Relaxed structures: WSi

In WSi, every Si atom was replaced by Al or As. Each began in the structure of WSi, and the atoms and the lattice relaxed within its symmetry.

WSi (P4/nmm), relaxed in LDA (GPAW):
{"group": "P4/nmm", "origin": 2, "cell": {"a": 3.141, "c": 5.544}, "sites": [["Si", "2c", 0.25, 0.25, 0.3745], ["W", "2c", 0.25, 0.25, 0.8505]]}

WSi (P4/nmm), relaxed in LAK (VASP):
{"group": "P4/nmm", "origin": 2, "cell": {"a": 3.188, "c": 5.614}, "sites": [["Si", "2c", 0.25, 0.25, 0.3764], ["W", "2c", 0.25, 0.25, 0.8482]]}

WAl (P4/nmm), relaxed in LDA (GPAW):
{"group": "P4/nmm", "origin": 2, "cell": {"a": 3.213, "c": 5.768}, "sites": [["Al", "2c", 0.25, 0.25, 0.3756], ["W", "2c", 0.25, 0.25, 0.8824]]}

WAl (P4/nmm), relaxed in r2SCAN-L (VASP):
{"group": "P4/nmm", "origin": 2, "cell": {"a": 3.256, "c": 5.8}, "sites": [["Al", "2c", 0.25, 0.25, 0.3779], ["W", "2c", 0.25, 0.25, 0.8812]]}

WAl (P4/nmm), relaxed in LAK (VASP):
{"group": "P4/nmm", "origin": 2, "cell": {"a": 3.278, "c": 5.845}, "sites": [["Al", "2c", 0.25, 0.25, 0.3776], ["W", "2c", 0.25, 0.25, 0.8822]]}

WAl (P4/nmm), relaxed in HSE06 (VASP):
{"group": "P4/nmm", "origin": 2, "cell": {"a": 3.245, "c": 5.805}, "sites": [["Al", "2c", 0.25, 0.25, 0.3749], ["W", "2c", 0.25, 0.25, 0.8831]]}

WAs (P4/nmm), relaxed in LDA (GPAW):
{"group": "P4/nmm", "origin": 2, "cell": {"a": 3.227, "c": 5.827}, "sites": [["As", "2c", 0.25, 0.25, 0.3496], ["W", "2c", 0.25, 0.25, 0.8417]]}

WAs (P4/nmm), relaxed in LAK (VASP):
{"group": "P4/nmm", "origin": 2, "cell": {"a": 3.298, "c": 5.885}, "sites": [["As", "2c", 0.25, 0.25, 0.3497], ["W", "2c", 0.25, 0.25, 0.8384]]}

WAl (P4/nmm), held on the lattice of WSi, relaxed in r2SCAN (VASP):
{"group": "P4/nmm", "origin": 2, "cell": {"a": 3.17, "c": 5.582}, "sites": [["Al", "2c", 0.25, 0.25, 0.3799], ["W", "2c", 0.25, 0.25, 0.8791]]}

WAl (P4/nmm), held on the lattice of WSi, relaxed in PBEsol (VASP):
{"group": "P4/nmm", "origin": 2, "cell": {"a": 3.157, "c": 5.587}, "sites": [["Al", "2c", 0.25, 0.25, 0.3793], ["W", "2c", 0.25, 0.25, 0.8789]]}

WAl (P4/nmm), held on the lattice of WSi, relaxed in LDA (GPAW):
{"group": "P4/nmm", "origin": 2, "cell": {"a": 3.142, "c": 5.544}, "sites": [["Al", "2c", 0.25, 0.25, 0.3795], ["W", "2c", 0.25, 0.25, 0.879]]}

WAl (P4/nmm), held on the lattice of WSi, relaxed in r2SCAN-L (VASP):
{"group": "P4/nmm", "origin": 2, "cell": {"a": 3.179, "c": 5.593}, "sites": [["Al", "2c", 0.25, 0.25, 0.3808], ["W", "2c", 0.25, 0.25, 0.8782]]}

WAl (P4/nmm), held on the lattice of WSi, relaxed in LAK (VASP):
{"group": "P4/nmm", "origin": 2, "cell": {"a": 3.188, "c": 5.614}, "sites": [["Al", "2c", 0.25, 0.25, 0.3811], ["W", "2c", 0.25, 0.25, 0.8788]]}
